Relaxed point defects in AgCuCdSnSe4 (I-4)

Each is one defect in a periodic cell, named by the atoms that it adds and removes. Nearby atoms may have rearranged, and its site needn't be the most stable one. Unless it was free, the lattice is the bulk crystal's, which may come from another functional.

One interstitial Sn atom (Ag6Cd6Cu6Se24Sn7, charge +2), loosely relaxed in r2SCAN+rVV10:
49
Lattice="2.9121 -8.7363 -6.0811 2.9121 8.7363 -6.0811 8.7363 -2.9121 6.0811" pbc="T T T"
Cu 5.871 -2.807 -9.123
Cu 5.815 2.905 -9.135
Se 7.215 -1.453 -7.686
Se 4.422 1.575 -7.691
Se 4.591 -4.08 -7.555
Cd 5.734 5.733 -6.203
Ag 8.706 -2.798 -6.074
Cd 11.59 -0.019 -6.07
Cd 5.805 0.053 -6.058
Ag 8.677 2.825 -6.104
Ag 2.935 8.64 -6.054
Ag 2.938 2.893 -6.013
Cd 5.871 -5.75 -5.933
Ag 2.914 -2.891 -5.938
Se 4.24 -7.204 -4.49
Se 13.161 -4.429 -4.458
Se 7.419 -4.33 -4.404
Se 10.091 -1.384 -4.414
Se 4.292 -1.339 -4.417
Se 7.343 1.411 -4.407
Se 4.265 4.47 -4.446
Cu 8.741 -5.812 -3.07
Sn 11.692 -2.859 -3.057
Cu 2.845 0.031 -3.097
Sn 5.822 2.97 -3.066
Sn 5.751 -8.607 -2.981
Sn 5.782 -2.899 -3.041
Cu 8.747 0.055 -3.016
Sn 11.676 2.838 -3.005
Cu 8.731 5.657 -2.941
Se 10.278 -4.548 -1.708
Se 1.501 -1.368 -1.672
Se 4.131 1.554 -1.735
Se 10.231 -10.223 -1.579
Se 7.377 -7.166 -1.633
Se 4.324 -4.487 -1.648
Se 7.351 -1.377 -1.648
Se 10.157 1.345 -1.582
Se 7.276 4.451 -1.532
Ag 5.503 0.051 -0.298
Cd 8.886 -3.104 -0.155
Cd 8.751 2.896 -0.01
Sn 6.995 -1.436 1.454
Se 10.257 -7.381 1.623
Se 7.222 -4.444 1.599
Se 4.224 -1.532 1.649
Se 10.203 -1.453 1.642
Se 7.228 1.485 1.682
Sn 8.95 0.198 3.258

One interstitial Sn atom (Ag6Cd6Cu6Se24Sn7, charge +3, atomic moments summing to 0.8 μB), relaxed in r2SCAN+rVV10:
49
Lattice="2.9121 -8.7363 -6.0811 2.9121 8.7363 -6.0811 8.7363 -2.9121 6.0811" pbc="T T T"
Cu 5.763 -2.833 -9.16
Sn 8.744 -0.033 -9.082
Se 4.572 -4.615 -7.66
Se 7.159 -1.52 -7.704
Se 4.522 1.702 -7.657
Ag 2.984 -2.937 -6.176
Ag 8.707 2.829 -6.151
Ag 8.655 -2.837 -6.067
Cd 5.847 0.051 -6.048
Ag 2.937 2.896 -5.981
Cd 6.055 -6.033 -5.777
Se 13.118 -4.185 -4.539
Se 4.344 -1.46 -4.512
Se 10.008 -1.243 -4.53
Se 4.248 4.504 -4.46
Se 4.25 -7.269 -4.379
Se 7.482 -4.4 -4.381
Se 7.314 1.479 -4.418
Cu 2.938 -5.705 -3.07
Cu 2.959 -0.111 -3.11
Cu 8.863 -5.878 -3.047
Sn 5.856 -2.916 -3.022
Sn 11.616 -2.476 -3.02
Cu 8.734 0.142 -3.04
Sn 5.758 2.975 -3.048
Cu 8.681 5.733 -3.012
Sn 11.667 -5.836 -2.944
Se 7.371 -7.189 -1.665
Se 7.357 -1.309 -1.671
Se 4.206 1.416 -1.714
Se 10.029 -10.41 -1.554
Se 4.348 -4.433 -1.627
Se 10.064 -4.146 -1.574
Se 1.602 -1.425 -1.642
Se 10.243 1.334 -1.627
Se 7.227 4.492 -1.58
Ag 5.596 -0.11 -0.184
Cd 8.727 2.88 -0.233
Ag 0.191 0.065 -0.124
Cd 8.756 -8.658 -0.008
Cd 2.985 -2.922 0.039
Cd 8.386 -2.814 0.176
Se 10.321 -1.679 1.539
Se 7.247 1.245 1.544
Se 10.311 -7.281 1.567
Se 7.088 -4.444 1.678
Se 4.494 -1.502 1.672
Sn 8.789 -5.814 3.034
Sn 8.784 -0.413 3.093

One interstitial Sn atom (Ag6Cd6Cu6Se24Sn7, charge +1, atomic moments summing to 0.7 μB), loosely relaxed in r2SCAN+rVV10:
49
Lattice="2.9121 -8.7363 -6.0811 2.9121 8.7363 -6.0811 8.7363 -2.9121 6.0811" pbc="T T T"
Cu 5.879 -2.812 -9.092
Se 7.232 -1.432 -7.679
Se 4.44 1.575 -7.726
Se 4.587 -4.075 -7.539
Cd 5.771 5.715 -6.179
Ag 8.724 -2.807 -6.085
Cd 11.577 -0.048 -6.053
Cd 5.791 0.061 -6.059
Ag 8.681 2.825 -6.076
Cd 5.866 -5.738 -5.968
Ag 2.954 2.904 -6.046
Ag 2.944 8.644 -6.025
Ag 2.907 -2.896 -5.946
Se 4.253 -7.186 -4.489
Se 13.162 -4.45 -4.443
Se 7.423 -4.34 -4.427
Se 10.068 -1.39 -4.377
Se 4.289 -1.343 -4.42
Se 7.333 1.403 -4.392
Se 4.265 4.473 -4.442
Cu 2.913 -5.8 -3.067
Cu 8.685 -5.812 -3.07
Sn 5.794 -2.909 -3.074
Sn 11.686 -2.883 -3.051
Cu 2.845 -0.048 -3.06
Sn 5.804 2.963 -3.051
Sn 5.762 -8.601 -2.99
Cu 8.722 0.044 -2.974
Sn 11.658 2.843 -2.995
Cu 8.786 5.728 -2.932
Se 10.255 -4.58 -1.73
Se 4.113 1.529 -1.748
Se 7.37 -7.17 -1.611
Se 4.344 -4.491 -1.649
Se 1.499 -1.399 -1.628
Se 7.331 -1.407 -1.622
Se 10.133 1.363 -1.562
Se 7.283 4.485 -1.595
Se 10.169 -10.291 -1.497
Ag 5.519 0.094 -0.27
Cd 8.953 -3.092 -0.134
Cd 8.702 2.936 -0.016
Sn 7.064 -1.371 1.469
Se 10.238 -7.371 1.626
Se 7.233 -4.42 1.595
Se 10.341 -1.572 1.572
Se 4.253 -1.515 1.642
Se 7.077 1.6 1.553
Sn 8.933 0.185 3.176

Se in place of one Ag atom (Ag5Cd6Cu6Se25Sn6, charge +3), loosely relaxed in r2SCAN+rVV10:
48
Lattice="2.9121 -8.7363 -6.0811 2.9121 8.7363 -6.0811 8.7363 -2.9121 6.0811" pbc="T T T"
Se 5.863 -0.092 -11.644
Cu 5.75 2.963 -9.077
Cu 5.886 -2.96 -9.048
Sn 8.829 -0.169 -9.016
Se 4.401 -4.294 -7.725
Se 4.425 1.554 -7.658
Se 7.216 -1.584 -7.609
Cd 5.818 -5.858 -6.16
Cd 11.669 -0.038 -6.076
Ag 8.747 2.843 -6.13
Ag 2.945 3.011 -6.091
Ag 8.679 -3.07 -6.031
Cd 5.792 0 -6.012
Se 4.22 -1.46 -4.49
Se 10.044 -1.427 -4.503
Se 7.359 1.414 -4.452
Se 7.258 -4.509 -4.423
Se 4.313 4.454 -4.447
Se 4.272 -7.253 -4.282
Se 13.183 -4.439 -4.262
Cu 2.902 0.032 -3.151
Cu 8.731 -5.832 -3.053
Cu 8.73 0.009 -3.071
Sn 5.783 -2.9 -3.023
Sn 5.857 2.947 -3.039
Sn 11.524 -2.78 -2.926
Se 10.122 -10.251 -1.741
Se 7.366 -7.233 -1.658
Se 1.575 -1.35 -1.749
Se 7.326 -1.347 -1.655
Se 4.31 1.358 -1.689
Se 10.191 1.367 -1.703
Se 4.306 -4.48 -1.629
Se 10.069 -4.436 -1.633
Se 7.369 4.517 -1.642
Ag 11.601 -5.84 -0.088
Cd 8.788 2.906 -0.13
Cd 2.898 -2.904 -0.036
Cd 8.689 -2.866 0.021
Ag 5.876 0.111 -0.035
Se 4.487 -1.479 1.53
Se 10.295 -1.454 1.544
Se 10.277 -7.342 1.58
Se 7.168 -4.343 1.558
Se 7.25 1.618 1.576
Sn 8.746 -5.801 2.955
Cu 5.857 -2.877 2.951
Sn 8.737 0.023 2.962

Se in place of one Ag atom (Ag5Cd6Cu6Se25Sn6, charge +1), loosely relaxed in r2SCAN+rVV10:
48
Lattice="2.9121 -8.7363 -6.0811 2.9121 8.7363 -6.0811 8.7363 -2.9121 6.0811" pbc="T T T"
Cu 5.725 -2.848 -9.095
Sn 8.711 -0.089 -9.031
Cu 5.74 2.846 -9.013
Se 4.401 -4.282 -7.679
Se 7.211 -1.622 -7.638
Se 4.36 1.508 -7.598
Ag 8.704 2.834 -6.184
Cd 5.781 -5.876 -6.09
Cd 5.869 0.004 -6.057
Ag 8.717 -2.991 -5.983
Cd 11.612 -0.098 -5.964
Cd 5.807 5.837 -6.034
Se 4.324 -1.485 -4.527
Se 7.309 -4.506 -4.413
Se 13.251 -4.243 -4.414
Se 10.08 -1.477 -4.365
Se 7.369 1.42 -4.43
Se 4.255 4.487 -4.409
Se 4.281 -7.222 -4.32
Cu 3.093 0.081 -3.217
Sn 11.528 2.841 -3.072
Cu 8.664 5.752 -3.126
Cu 8.73 -5.855 -3.02
Sn 5.819 -2.944 -3.027
Cu 8.715 -0.017 -3.013
Sn 5.844 2.964 -3.05
Sn 11.626 -2.98 -2.937
Se 1.67 -1.389 -1.897
Se 4.327 1.413 -1.662
Se 7.399 -7.312 -1.612
Se 10.061 -4.49 -1.564
Se 4.247 -4.442 -1.621
Se 7.294 -1.377 -1.619
Se 10.046 1.395 -1.577
Se 7.337 4.471 -1.592
Se 0.46 0.394 -0.622
Ag 11.567 -5.892 0.018
Cd 8.694 -2.893 0.013
Ag 5.826 0.062 -0.017
Ag 11.639 0.104 0.017
Cd 8.815 3.056 0.11
Se 7.15 -4.368 1.56
Se 4.449 -1.461 1.61
Se 10.284 -1.497 1.584
Se 7.207 1.558 1.598
Se 10.243 -7.389 1.683
Sn 8.793 0.075 2.955
Se 7.197 -1.563 4.312

Se in place of one Cu atom (Ag6Cd6Cu5Se25Sn6, charge +1), relaxed in r2SCAN+rVV10:
48
Lattice="2.9121 -8.7363 -6.0811 2.9121 8.7363 -6.0811 8.7363 -2.9121 6.0811" pbc="T T T"
Se 5.253 2.281 -9.468
Cu 5.817 -2.961 -9.127
Sn 8.835 -0.101 -9.082
Se 4.432 -4.273 -7.675
Se 7.178 -1.525 -7.74
Se 4.1 1.341 -7.546
Ag 8.686 -2.897 -6.129
Cd 11.578 -0.053 -6.118
Cd 5.874 -5.737 -6.036
Ag 2.978 -2.857 -6.025
Cd 5.987 0.019 -6.003
Ag 2.844 3.141 -5.925
Se 4.455 -7.535 -4.65
Se 4.379 -1.351 -4.451
Se 10.071 -1.431 -4.462
Se 7.449 1.524 -4.47
Se 13.16 -4.466 -4.421
Se 7.404 -4.389 -4.409
Se 4.407 4.515 -4.444
Sn 11.448 -3.102 -3.093
Cu 2.991 0.046 -3.052
Cu 8.767 0.057 -3.093
Cu 8.674 -5.897 -3.02
Sn 5.941 -2.803 -2.991
Sn 5.851 2.932 -3.018
Cu 8.759 5.795 -3.009
Se 4.384 -4.337 -1.775
Se 10.169 1.405 -1.66
Se 10.137 -10.273 -1.617
Se 7.266 -7.201 -1.589
Se 1.621 -1.348 -1.638
Se 7.439 -1.251 -1.599
Se 4.327 1.423 -1.604
Se 7.356 4.455 -1.593
Se 10.033 -4.565 -1.55
Ag 5.794 -5.628 -0.07
Ag 11.537 5.64 -0.11
Cd 3.075 -2.908 -0.046
Cd 8.77 -2.848 0.019
Ag 5.838 0.042 0.002
Cd 8.726 2.872 0.003
Se 10.11 -7.208 1.552
Se 7.217 -4.257 1.623
Se 4.557 -1.531 1.639
Se 10.315 -1.478 1.655
Se 7.206 1.508 1.668
Sn 8.72 -5.686 3.119
Sn 8.751 0.007 3.073

Se in place of one Cd atom (Ag6Cd5Cu6Se25Sn6, charge +1, atomic moments summing to 0.8 μB), relaxed in r2SCAN+rVV10:
48
Lattice="2.9121 -8.7363 -6.0811 2.9121 8.7363 -6.0811 8.7363 -2.9121 6.0811" pbc="T T T"
Cu 5.784 -2.983 -9.229
Se 7.228 -1.572 -7.917
Se 4.447 1.537 -7.871
Se 4.402 -4.232 -7.699
Se 5.59 -0.258 -6.642
Cd 5.821 -5.733 -6.065
Ag 8.649 -2.87 -6.071
Ag 2.934 2.851 -6.107
Cd 5.847 5.799 -6.062
Ag 2.992 -2.865 -5.958
Ag 8.667 2.774 -5.92
Se 4.31 -7.224 -4.484
Se 13.166 -4.415 -4.509
Se 10.066 -1.343 -4.48
Se 4.306 4.364 -4.476
Se 7.341 -4.378 -4.401
Se 7.246 1.316 -4.378
Se 4.302 -1.353 -4.308
Sn 5.937 -8.64 -3.104
Sn 11.548 -2.96 -3.142
Cu 3.013 -5.768 -3.048
Cu 8.753 -5.781 -3.015
Sn 5.817 -2.891 -2.953
Cu 2.913 0.041 -2.952
Cu 8.675 0.032 -3.003
Sn 5.843 2.904 -2.989
Sn 11.669 2.9 -3.019
Se 10.172 -10.266 -1.646
Se 7.35 -7.138 -1.587
Se 10.177 -4.47 -1.586
Se 1.535 -1.402 -1.605
Se 10.154 1.347 -1.617
Se 4.3 1.421 -1.555
Se 7.31 4.523 -1.602
Se 4.376 -4.495 -1.542
Se 7.371 -1.399 -1.547
Cd 8.769 -8.735 -0.028
Ag 0.026 -0.001 -0.014
Ag 5.832 0.01 0.001
Cd 8.702 2.906 -0.034
Cd 8.757 -2.953 0.058
Se 10.285 -7.353 1.647
Se 4.483 -1.523 1.633
Se 7.186 1.533 1.636
Se 7.196 -4.363 1.652
Se 10.284 -1.512 1.659
Cu 5.854 -2.922 3.048
Sn 8.751 0.038 3.033

Ag in place of one Se atom (Ag7Cd6Cu6Se23Sn6, charge +1), loosely relaxed in r2SCAN+rVV10:
48
Lattice="2.9121 -8.7363 -6.0811 2.9121 8.7363 -6.0811 8.7363 -2.9121 6.0811" pbc="T T T"
Ag 6.055 0.871 -9.914
Cu 5.979 -2.852 -9.038
Cu 5.483 3.239 -8.789
Se 4.337 -4.14 -7.784
Se 4.458 1.433 -7.659
Se 7.442 -1.64 -7.584
Cd 6.148 -5.385 -6.481
Cd 5.946 -0.161 -6.057
Cd 11.545 -0.065 -6.08
Ag 2.966 2.973 -6.057
Ag 2.879 -2.873 -6.012
Ag 8.687 -3.255 -5.887
Se 10.041 -1.488 -4.456
Se 7.409 1.379 -4.486
Se 13.256 -4.367 -4.362
Se 4.273 -1.386 -4.428
Se 4.335 4.435 -4.421
Se 7.212 -4.646 -4.267
Sn 5.654 -8.609 -3.186
Sn 5.912 2.895 -3.077
Cu 8.833 -5.971 -2.998
Sn 5.768 -2.912 -3.008
Sn 11.548 -2.932 -2.987
Cu 2.91 0.045 -3.027
Cu 8.722 -0.025 -3.038
Se 10.117 -10.192 -1.696
Se 7.345 -7.291 -1.677
Se 10.2 1.327 -1.678
Se 10.075 -4.487 -1.594
Se 1.574 -1.416 -1.64
Se 7.3 -1.371 -1.627
Se 4.361 1.384 -1.643
Se 7.377 4.444 -1.607
Se 4.33 -4.485 -1.546
Ag 11.362 5.573 -0.295
Cd 8.875 2.92 -0.062
Ag 5.949 -5.912 -0.02
Cd 8.682 -2.904 0.013
Cd 2.991 -2.876 0.074
Ag 5.834 0.02 0.054
Se 10.236 -7.382 1.574
Se 7.176 -4.312 1.649
Se 10.307 -1.519 1.582
Se 7.303 1.551 1.561
Se 4.45 -1.448 1.676
Sn 8.753 -5.815 3.005
Cu 5.797 -2.89 3.024
Sn 8.789 0.007 2.979

Ag in place of one Se atom (Ag7Cd6Cu6Se23Sn6, charge -1), relaxed in r2SCAN+rVV10:
48
Lattice="2.9121 -8.7363 -6.0811 2.9121 8.7363 -6.0811 8.7363 -2.9121 6.0811" pbc="T T T"
Cu 5.865 -2.815 -9.156
Sn 8.592 0.148 -8.958
Cu 5.383 3.519 -8.591
Se 4.485 -4.336 -7.828
Se 4.605 1.399 -7.761
Se 7.336 -1.773 -7.565
Ag 3.243 -8.426 -6.153
Ag 2.972 -3.002 -6.199
Ag 3.082 2.94 -6.228
Cd 11.761 -0.162 -6.063
Cd 5.074 -6.317 -5.992
Cd 5.957 -0.212 -6.017
Ag 8.868 2.779 -6.036
Ag 8.649 -3.287 -5.834
Se 13.357 -4.267 -4.576
Se 7.006 -4.782 -4.497
Se 4.236 -1.471 -4.457
Se 10.098 -1.505 -4.493
Se 4.307 4.416 -4.457
Se 7.338 1.387 -4.431
Ag 3.581 -7.16 -3.823
Cu 8.69 -5.892 -3.127
Sn 5.802 -3.012 -3.085
Sn 11.678 -2.963 -3.085
Cu 8.735 -0.058 -3.082
Cu 2.94 0.059 -3.088
Cu 8.636 5.829 -3.056
Sn 5.779 2.88 -2.968
Se 10.132 -4.521 -1.732
Se 7.32 -1.447 -1.685
Se 10.157 1.349 -1.682
Se 1.567 -1.357 -1.642
Se 4.181 1.434 -1.558
Se 7.355 4.424 -1.599
Se 7.54 -7.258 -1.509
Se 4.368 -4.423 -1.434
Cd 8.783 -2.948 -0.05
Ag 5.768 -0.033 -0.091
Cd 8.866 2.945 -0.004
Cd 2.952 -2.783 0.145
Se 10.323 -1.474 1.506
Se 7.227 1.518 1.497
Se 10.237 -7.274 1.632
Se 7.185 -4.258 1.613
Se 4.416 -1.362 1.736
Sn 8.743 0.023 2.947
Sn 8.707 -5.742 3.046
Se 7.274 -1.597 4.332

Ag in place of one Se atom (Ag7Cd6Cu6Se23Sn6, charge -3), loosely relaxed in r2SCAN+rVV10:
48
Lattice="2.9121 -8.7363 -6.0811 2.9121 8.7363 -6.0811 8.7363 -2.9121 6.0811" pbc="T T T"
Ag 6.304 1.288 -10.001
Sn 8.535 0.087 -8.979
Cu 5.899 -2.942 -8.925
Cu 5.401 3.335 -8.632
Se 4.543 1.264 -7.841
Se 4.451 -4.347 -7.692
Se 7.411 -1.836 -7.477
Ag 3.273 2.922 -6.249
Cd 6.003 -0.149 -6.085
Cd 11.587 -0.113 -6.055
Ag 8.805 2.796 -6.092
Cd 5.035 -6.405 -5.901
Ag 8.779 -3.292 -5.704
Se 13.887 -4.554 -4.706
Se 6.985 -4.751 -4.483
Se 4.282 -1.421 -4.505
Se 9.877 -1.265 -4.462
Se 7.416 1.334 -4.404
Se 4.304 4.489 -4.441
Sn 11.619 -3.131 -3.501
Cu 3.052 0.195 -3.173
Cu 8.706 -5.775 -3.094
Sn 5.784 -2.975 -3.071
Sn 5.82 2.892 -3.046
Cu 8.598 5.793 -3.009
Cu 8.641 -0.018 -2.872
Se 1.651 -1.343 -1.86
Se 10.107 -10.265 -1.736
Se 7.47 -7.231 -1.609
Se 10.064 -4.428 -1.644
Se 7.217 -1.413 -1.563
Se 10.219 1.306 -1.639
Se 4.299 -4.383 -1.458
Se 4.192 1.511 -1.533
Se 7.39 4.365 -1.513
Ag 0.332 0.231 -0.284
Ag 11.606 -5.832 -0.095
Cd 8.758 -2.922 0.009
Ag 5.738 0.114 0.04
Cd 9.07 2.997 0.04
Cd 2.858 -2.701 0.09
Se 10.315 -1.377 1.503
Se 7.289 1.647 1.533
Se 10.242 -7.341 1.619
Se 7.147 -4.283 1.638
Se 4.405 -1.398 1.729
Sn 8.71 -5.795 3.011
Sn 8.727 0.072 2.99

Ag in place of one Cd atom (Ag7Cd5Cu6Se24Sn6, charge -1), relaxed in r2SCAN+rVV10:
48
Lattice="2.9121 -8.7363 -6.0811 2.9121 8.7363 -6.0811 8.7363 -2.9121 6.0811" pbc="T T T"
Cu 5.865 -2.91 -9.124
Sn 8.717 -0.033 -9.107
Cu 5.811 2.899 -9.121
Se 4.431 -4.274 -7.712
Se 7.192 -1.508 -7.713
Se 4.453 1.515 -7.708
Cd 5.841 -5.818 -6.082
Ag 2.929 -2.897 -6.054
Ag 8.686 -2.904 -6.116
Ag 14.541 -2.911 -6.06
Ag 5.817 -0.001 -6.077
Cd 11.62 0.001 -6.081
Ag 2.926 2.872 -6.108
Cd 5.831 5.798 -6.073
Ag 8.711 2.87 -6.04
Se 4.307 -7.228 -4.461
Se 4.305 -1.383 -4.457
Se 10.086 -1.415 -4.469
Se 4.292 4.389 -4.458
Se 7.348 -4.409 -4.439
Se 13.169 -4.425 -4.435
Se 7.331 1.359 -4.449
Sn 5.868 2.895 -3.057
Cu 8.74 -5.818 -3.042
Sn 5.78 -2.897 -3.047
Sn 11.664 -2.867 -3.026
Cu 2.917 -0.029 -3.043
Cu 8.748 0.019 -3.046
Sn 11.651 2.912 -3.03
Se 10.134 -10.266 -1.631
Se 7.326 -7.2 -1.642
Se 4.315 -4.479 -1.622
Se 10.154 -4.447 -1.64
Se 1.511 -1.376 -1.61
Se 7.344 -1.389 -1.639
Se 4.312 1.391 -1.643
Se 10.139 1.38 -1.618
Se 7.34 4.46 -1.617
Cd 8.75 -2.915 -0.012
Ag 5.823 0 -0.027
Cd 8.738 2.926 0.007
Se 10.259 -7.338 1.626
Se 7.212 -4.321 1.62
Se 4.457 -1.511 1.618
Se 10.27 -1.513 1.64
Se 7.199 1.5 1.621
Cu 5.83 -2.918 3.036
Sn 8.743 0.008 3.047

Ag in place of one Sn atom (Ag7Cd6Cu6Se24Sn5, charge -3), relaxed in r2SCAN+rVV10:
48
Lattice="2.9121 -8.7363 -6.0811 2.9121 8.7363 -6.0811 8.7363 -2.9121 6.0811" pbc="T T T"
Cu 5.864 -2.937 -9.159
Sn 8.745 -0.037 -9.114
Cu 5.809 2.899 -9.094
Se 4.475 -4.261 -7.67
Se 7.206 -1.547 -7.719
Se 4.417 1.523 -7.664
Cd 5.893 -5.942 -6.137
Ag 8.746 -2.926 -6.091
Cd 11.638 -0.03 -6.089
Ag 8.716 2.865 -6.067
Ag 2.918 2.982 -6.056
Cd 5.933 0.049 -6.02
Cd 5.709 5.815 -6.018
Se 7.33 -4.425 -4.459
Se 4.279 -1.394 -4.473
Se 7.394 1.393 -4.461
Se 4.262 4.434 -4.463
Se 4.293 -7.23 -4.425
Se 13.203 -4.437 -4.434
Se 10.119 -1.412 -4.429
Cu 8.761 -5.83 -3.076
Sn 11.692 -2.903 -3.058
Cu 8.685 -0.009 -3.105
Sn 5.786 -2.92 -3.042
Cu 2.914 0.038 -3.027
Ag 5.844 2.932 -3.012
Sn 11.584 2.883 -3.001
Cu 8.738 5.792 -2.999
Se 10.165 -10.254 -1.655
Se 7.362 -7.202 -1.657
Se 10.146 -4.441 -1.651
Se 1.508 -1.378 -1.692
Se 4.284 -4.436 -1.6
Se 7.332 -1.399 -1.638
Se 4.304 1.318 -1.637
Se 10.064 1.322 -1.637
Se 7.36 4.513 -1.594
Cd 8.71 3.008 -0.066
Ag 11.636 -5.838 0.008
Cd 8.737 -2.909 -0.004
Ag 0.013 -0.014 -0.007
Ag 5.79 0.011 -0.018
Se 10.241 -7.348 1.641
Se 7.198 -4.312 1.611
Se 4.464 -1.53 1.642
Se 10.262 -1.502 1.615
Se 7.24 1.505 1.592
Sn 8.783 0.051 3.055

Ag in place of one Sn atom (Ag7Cd6Cu6Se24Sn5, charge -2, atomic moments summing to 0.8 μB), relaxed in r2SCAN+rVV10:
48
Lattice="2.9121 -8.7363 -6.0811 2.9121 8.7363 -6.0811 8.7363 -2.9121 6.0811" pbc="T T T"
Cu 5.858 -2.945 -9.162
Sn 8.741 -0.035 -9.119
Cu 5.809 2.906 -9.088
Se 4.477 -4.278 -7.668
Se 7.21 -1.559 -7.707
Se 4.419 1.525 -7.661
Cd 5.888 -5.952 -6.114
Ag 8.751 -2.943 -6.1
Cd 11.645 -0.023 -6.093
Ag 8.723 2.857 -6.092
Cd 5.92 0.04 -6.015
Cd 5.718 5.812 -6.028
Se 7.332 -4.425 -4.457
Se 4.277 -1.397 -4.47
Se 7.387 1.421 -4.46
Se 4.256 4.41 -4.468
Se 4.281 -7.236 -4.417
Se 13.214 -4.428 -4.429
Se 10.106 -1.417 -4.439
Cu 8.759 -5.831 -3.076
Cu 8.685 -0.003 -3.106
Sn 5.789 -2.919 -3.045
Sn 11.681 -2.908 -3.031
Cu 2.922 0.04 -3.022
Sn 11.597 2.893 -3.017
Ag 5.854 2.956 -3.001
Cu 8.75 5.798 -3.012
Se 10.169 -10.249 -1.656
Se 7.359 -7.207 -1.658
Se 1.509 -1.384 -1.686
Se 10.138 -4.45 -1.642
Se 4.29 -4.434 -1.601
Se 7.323 -1.39 -1.635
Se 4.307 1.338 -1.645
Se 10.059 1.344 -1.642
Se 7.387 4.512 -1.596
Ag 11.643 -5.843 0.006
Cd 8.739 -2.904 0.004
Ag 0.019 -0.006 -0.018
Ag 5.775 0.014 -0.02
Ag 11.638 0.075 -0.003
Cd 8.707 2.999 -0.032
Se 10.244 -7.35 1.641
Se 7.193 -4.317 1.606
Se 4.452 -1.534 1.641
Se 10.272 -1.501 1.616
Se 7.229 1.497 1.596
Sn 8.784 0.044 3.048

Cu in place of one Se atom (Ag6Cd6Cu7Se23Sn6, charge +1), relaxed in r2SCAN+rVV10:
48
Lattice="2.9121 -8.7363 -6.0811 2.9121 8.7363 -6.0811 8.7363 -2.9121 6.0811" pbc="T T T"
Cu 5.922 0.561 -9.623
Sn 8.42 0.135 -9.294
Cu 5.978 -2.847 -9.043
Cu 5.556 3.127 -8.925
Se 4.333 -4.134 -7.798
Se 4.528 1.377 -7.729
Se 7.44 -1.664 -7.566
Cd 6.15 -5.371 -6.505
Cd 11.531 -0.044 -6.144
Ag 3.014 2.956 -6.082
Cd 5.968 -0.184 -6.018
Ag 8.741 -3.261 -5.875
Se 10.046 -1.456 -4.467
Se 7.421 1.398 -4.488
Se 4.26 -1.389 -4.425
Se 4.347 4.445 -4.435
Se 7.218 -4.638 -4.29
Se 13.271 -4.309 -4.34
Sn 5.919 2.91 -3.077
Cu 8.798 -5.988 -2.996
Sn 5.767 -2.916 -3.017
Sn 11.5 -2.931 -2.985
Cu 2.904 0.049 -3.023
Cu 8.712 -0.024 -3.034
Se 10.159 -10.208 -1.682
Se 7.269 -7.31 -1.733
Se 10.225 1.316 -1.677
Se 4.313 -4.509 -1.596
Se 10.044 -4.503 -1.592
Se 1.563 -1.386 -1.616
Se 7.283 -1.366 -1.621
Se 4.37 1.392 -1.65
Se 7.403 4.453 -1.614
Cd 8.91 2.926 -0.073
Ag 11.533 5.746 -0.124
Ag 5.958 -5.886 -0.037
Cd 3.018 -2.881 0.045
Cd 8.671 -2.9 0.017
Ag 11.606 -5.79 0.066
Ag 5.83 0.037 0.078
Se 10.211 -7.381 1.557
Se 10.321 -1.512 1.564
Se 7.318 1.578 1.559
Se 7.16 -4.295 1.659
Se 4.389 -1.399 1.681
Sn 8.759 -5.795 3.01
Cu 5.78 -2.832 3.015
Sn 8.791 0.01 2.967

Cu in place of one Se atom (Ag6Cd6Cu7Se23Sn6, charge -1), relaxed in r2SCAN+rVV10:
48
Lattice="2.9121 -8.7363 -6.0811 2.9121 8.7363 -6.0811 8.7363 -2.9121 6.0811" pbc="T T T"
Cu 6.483 1.416 -9.793
Cu 5.886 -2.898 -9.119
Sn 8.508 0.135 -8.975
Se 4.748 1.411 -7.918
Se 4.488 -4.379 -7.779
Se 7.344 -1.81 -7.545
Ag 3.162 2.849 -6.268
Ag 3.003 -2.926 -6.227
Cd 11.723 -0.126 -6.116
Ag 3.183 -8.389 -5.992
Cd 5.956 -0.205 -6.043
Ag 8.841 2.79 -6.039
Cd 4.943 -6.285 -5.787
Ag 8.717 -3.303 -5.834
Se 13.363 -4.337 -4.555
Se 7.003 -4.75 -4.515
Se 10.113 -1.489 -4.502
Se 4.315 4.379 -4.475
Se 4.238 -1.427 -4.441
Se 7.327 1.381 -4.426
Cu 8.676 -5.86 -3.129
Sn 5.827 -2.967 -3.089
Sn 11.705 -2.954 -3.112
Cu 8.743 -0.051 -3.076
Cu 8.631 5.842 -3.054
Cu 2.931 0.071 -3.032
Sn 5.756 2.85 -2.948
Cu 2.656 -5.228 -2.778
Se 10.131 -4.485 -1.748
Se 7.315 -1.405 -1.659
Se 10.214 1.312 -1.684
Se 7.472 -7.249 -1.564
Se 1.519 -1.313 -1.596
Se 7.373 4.385 -1.611
Se 4.381 -4.4 -1.481
Se 4.125 1.484 -1.499
Ag 5.714 -0.001 -0.066
Cd 8.776 -2.937 -0.045
Cd 8.881 2.892 -0.022
Cd 2.941 -2.794 0.115
Se 10.339 -1.479 1.506
Se 7.227 1.515 1.517
Se 10.202 -7.204 1.552
Se 7.167 -4.251 1.612
Se 4.368 -1.365 1.746
Sn 8.751 0.012 2.956
Sn 8.709 -5.719 3.051
Se 7.282 -1.604 4.351
